Relaxed structures: P63mc AlN(11-20) on R-3c InBO3(10-11)

2 cells of AlN(11-20) on 2 of InBO3(10-11), with [0001] along [1-210]; the film is strained by −0.7% and −2.7% in the plane and +1.2% along its normal. The learned potential PET-MAD placed the film on the substrate, for up to three pairs of terminations. DFT then relaxed up to 6 Å on each side of the interface, with the rest of the substrate held and the rest of the film rigid, and the same atoms of each slab alone.

The interface (48 Al, 18 B, 18 In, 48 N and 54 O atoms), relaxed in r2SCAN+rVV10:
186
Lattice="4.8395 0 0 0 10.667 0 0 0 50.4" pbc="T T F"
O 3.029 3.957 6.98
In 4.796 3.053 7.446
O 0.919 1.245 7.455
O 3.632 0.132 7.731
B 2.445 4.604 8.028
O 1.051 4.757 7.994
B 0.056 0.301 8.106
O 1.674 7.464 8.982
In 2.385 0.912 9.167
O 3.963 2.39 9.247
O 3.134 5.032 9.158
In 0.022 6.297 9.239
O 0.652 10.384 9.225
O 1.318 2.636 10.136
B 2.347 7.858 10.077
O 3.741 7.917 10.058
B 4.793 2.643 10.295
O 3.13 0.142 11.04
O 0.696 5.425 11.058
In 4.831 9.472 11.11
In 2.427 4.175 11.177
O 1.717 8.205 11.28
O 4.181 2.99 11.461
O 1.047 0.439 12.156
B 2.423 0.433 12.191
B 0.005 5.762 12.203
O 3.47 5.796 12.156
O 1.731 3.335 13.063
O 4.151 8.669 13.063
In 0 2.04 13.204
In 2.42 7.373 13.204
O 3.109 0.745 13.344
O 0.689 6.078 13.344
B 2.42 3.648 14.215
O 3.798 3.648 14.215
B 0 8.981 14.215
O 1.378 8.981 14.215
O 0.689 1.217 15.086
O 3.109 6.551 15.086
In 0 5.256 15.226
In 2.42 10.589 15.226
O 1.731 3.96 15.367
O 4.151 9.294 15.367
B 0 1.53 16.237
O 3.462 1.53 16.237
O 1.042 6.864 16.237
B 2.42 6.864 16.237
O 4.151 4.433 17.108
O 1.731 9.767 17.108
In 2.42 3.138 17.249
In 0 8.471 17.249
O 0.689 1.843 17.389
O 3.109 7.176 17.389
B 0 4.746 18.26
O 1.378 4.746 18.26
B 2.42 10.079 18.26
O 3.798 10.079 18.26
O 3.109 2.315 19.131
O 0.689 7.649 19.131
In 0 1.02 19.271
In 2.42 6.354 19.271
O 4.151 5.058 19.411
O 1.731 10.392 19.411
O 1.059 2.672 20.298
B 2.435 2.655 20.272
B 0.04 7.914 20.345
O 3.495 7.822 20.366
O 4.122 0.218 21.079
O 1.665 5.573 21.147
In 2.448 9.499 21.179
O 3.138 2.959 21.424
In 0.017 4.208 21.385
O 0.7 8.28 21.486
O 1.405 0.44 22.092
B 0.038 0.478 22.212
B 2.287 5.943 22.3
O 3.587 5.511 22.633
In 2.561 1.797 23.133
O 3.195 9.094 23.073
O 4.326 0.819 23.386
O 0.969 3.12 23.405
O 1.63 6.481 23.38
In 0.186 7.977 23.889
B 2.595 9.208 24.298
In 2.656 4.893 24.556
O 1.325 9.736 24.567
O 3.641 2.993 24.758
B 0.382 3.151 24.777
O 0.623 4.548 25.134
O 3.288 8.352 25.124
Al 0.418 0.252 25.934
N 0.97 2.167 25.885
N 3.429 0.335 26.153
Al 2.867 2.042 26.178
N 0.831 7.364 26.186
Al 0.252 5.66 26.435
N 3.256 5.683 26.376
Al 2.645 7.407 26.436
N 0.934 10.127 27.626
Al 0.382 2.929 27.693
N 3.335 2.954 27.735
Al 0.328 8.339 27.722
Al 2.823 10.129 27.671
N 0.881 4.714 27.888
Al 2.738 4.718 27.871
N 3.306 8.329 27.872
Al 0.378 0.278 29.255
N 3.339 0.284 29.307
N 0.919 2.072 29.275
Al 2.799 2.058 29.313
N 0.887 7.438 29.326
Al 0.343 5.642 29.405
N 3.31 5.636 29.389
Al 2.764 7.435 29.393
Al 0.369 2.94 30.877
N 3.327 2.941 30.887
N 0.905 4.734 30.931
Al 2.776 4.731 30.931
Al 0.36 8.315 30.904
N 3.326 8.306 30.935
N 0.908 10.105 30.872
Al 2.789 10.095 30.885
Al 0.363 0.295 32.472
N 3.326 0.289 32.472
N 0.905 2.085 32.472
Al 2.782 2.079 32.472
Al 0.363 5.629 32.472
N 3.326 5.622 32.472
N 0.905 7.419 32.472
Al 2.782 7.413 32.472
Al 0.363 2.962 34.041
N 3.326 2.956 34.041
Al 2.782 4.746 34.041
N 0.905 4.752 34.041
Al 0.363 8.296 34.041
N 3.326 8.289 34.041
N 0.905 10.086 34.041
Al 2.782 10.079 34.041
Al 0.363 0.295 35.61
N 3.326 0.289 35.61
N 0.905 2.085 35.611
Al 2.782 2.079 35.611
Al 0.363 5.629 35.61
N 3.326 5.622 35.61
N 0.905 7.419 35.611
Al 2.782 7.413 35.611
Al 0.363 2.962 37.18
N 3.326 2.956 37.179
Al 2.782 4.746 37.18
N 0.905 4.752 37.18
Al 0.363 8.296 37.18
N 3.326 8.289 37.179
N 0.905 10.086 37.18
Al 2.782 10.079 37.18
Al 0.362 0.296 38.743
N 3.327 0.29 38.743
N 0.906 2.084 38.744
Al 2.781 2.078 38.743
Al 0.362 5.63 38.743
N 3.327 5.623 38.743
N 0.906 7.417 38.744
Al 2.781 7.411 38.743
N 3.323 2.947 40.316
Al 0.362 2.967 40.296
Al 2.782 4.741 40.296
N 0.903 4.76 40.316
Al 0.362 8.3 40.296
N 3.323 8.28 40.316
N 0.903 10.094 40.316
Al 2.782 10.075 40.296
Al 0.37 0.307 41.919
N 3.335 0.288 41.88
N 0.913 2.087 41.88
Al 2.788 2.067 41.92
Al 0.37 5.64 41.919
N 3.335 5.621 41.88
N 0.913 7.42 41.88
Al 2.788 7.401 41.92
Al 0.276 3.112 43.271
Al 2.696 4.597 43.27
Al 0.276 8.445 43.271
Al 2.696 9.931 43.27
N 3.354 2.94 43.444
N 0.934 4.766 43.444
N 3.354 8.274 43.444
N 0.934 10.1 43.444

The strained slab of P63mc AlN(11-20) alone (48 Al and 48 N atoms), relaxed in r2SCAN+rVV10:
96
Lattice="4.8395 0 0 0 10.667 0 0 0 30.24" pbc="T T F"
N 3.374 0.263 6.486
N 0.954 2.092 6.486
N 3.373 5.596 6.486
N 0.954 7.426 6.486
Al 0.299 0.431 6.658
Al 2.719 1.925 6.658
Al 0.299 5.764 6.658
Al 2.719 7.258 6.658
Al 0.393 2.964 8.017
Al 2.812 4.725 8.017
Al 0.393 8.297 8.017
Al 2.812 10.059 8.017
N 3.358 2.943 8.06
N 0.938 4.745 8.06
N 3.358 8.277 8.06
N 0.938 10.079 8.06
Al 0.385 0.29 9.64
N 3.345 0.27 9.624
N 0.926 2.085 9.623
Al 2.804 2.064 9.64
Al 0.384 5.624 9.64
N 3.345 5.603 9.624
N 0.926 7.419 9.623
Al 2.804 7.398 9.64
N 3.348 2.945 11.2
Al 0.385 2.953 11.195
N 0.928 4.743 11.2
Al 2.805 4.736 11.195
Al 0.385 8.286 11.195
N 3.348 8.278 11.2
N 0.929 10.077 11.2
Al 2.805 10.069 11.195
Al 0.385 0.285 12.766
N 3.348 0.279 12.766
N 0.927 2.076 12.767
Al 2.804 2.069 12.766
Al 0.385 5.619 12.766
N 3.348 5.613 12.766
N 0.927 7.409 12.767
Al 2.804 7.403 12.766
N 3.348 2.946 14.335
Al 0.385 2.952 14.335
N 0.927 4.742 14.336
Al 2.804 4.736 14.336
Al 0.385 8.286 14.335
N 3.348 8.279 14.335
N 0.927 10.076 14.336
Al 2.804 10.069 14.336
Al 0.385 0.285 15.905
N 3.348 0.279 15.905
N 0.927 2.076 15.905
Al 2.804 2.069 15.905
Al 0.385 5.619 15.905
N 3.348 5.613 15.905
N 0.927 7.409 15.905
Al 2.804 7.403 15.905
N 3.348 2.946 17.474
Al 0.385 2.952 17.474
N 0.927 4.742 17.474
Al 2.804 4.736 17.474
Al 0.385 8.286 17.474
N 3.348 8.279 17.474
N 0.927 10.076 17.474
Al 2.804 10.069 17.474
Al 0.384 0.287 19.038
N 3.348 0.28 19.038
N 0.927 2.074 19.038
Al 2.803 2.068 19.037
Al 0.384 5.62 19.038
N 3.348 5.614 19.038
N 0.927 7.408 19.038
Al 2.803 7.401 19.037
N 3.345 2.937 20.61
Al 0.384 2.957 20.59
Al 2.803 4.731 20.59
N 0.925 4.75 20.61
Al 0.384 8.29 20.59
N 3.345 8.271 20.61
N 0.925 10.084 20.61
Al 2.803 10.065 20.59
Al 0.392 0.297 22.213
N 3.357 0.278 22.174
N 0.934 2.077 22.174
Al 2.81 2.058 22.214
Al 0.392 5.63 22.213
N 3.357 5.612 22.174
N 0.934 7.411 22.174
Al 2.81 7.391 22.214
Al 0.298 3.102 23.565
Al 2.717 4.587 23.564
Al 0.298 8.435 23.565
Al 2.717 9.921 23.564
N 3.375 2.93 23.738
N 0.956 4.756 23.738
N 3.375 8.264 23.738
N 0.956 10.09 23.738
